Relaxed surfaces of HfO2 (Pmn21)

Miller indices refer to the conventional cell with roughly a = 3.4 Å, b = 5.2 Å, c = 3.8 Å. A slab's termination, or an adsorbate's site, needn't be the most stable one. Unless it was free, the lattice is the bulk crystal's, which may come from another functional.

A (010) slab (6 Hf and 12 O atoms), relaxed in r2SCAN:
18
Lattice="3.4235 0 0 0 3.7845 0 0 0 29.7714" pbc="T T F"
O 1.712 0.085 7.447
Hf 0 0.088 8.455
O 0 1.98 9.291
O 1.712 0.114 10.068
Hf 1.712 1.969 10.938
O 0 2.496 11.913
O 1.712 0.623 12.673
Hf 0 0.062 13.652
O 0 1.978 14.581
O 1.712 0.085 15.19
Hf 1.712 1.955 16.12
O 0 2.515 17.099
O 1.712 0.604 17.859
Hf 0 0.077 18.834
O 0 2.006 19.703
O 1.712 0.088 20.481
Hf 1.712 1.98 21.316
O 0 1.977 22.324
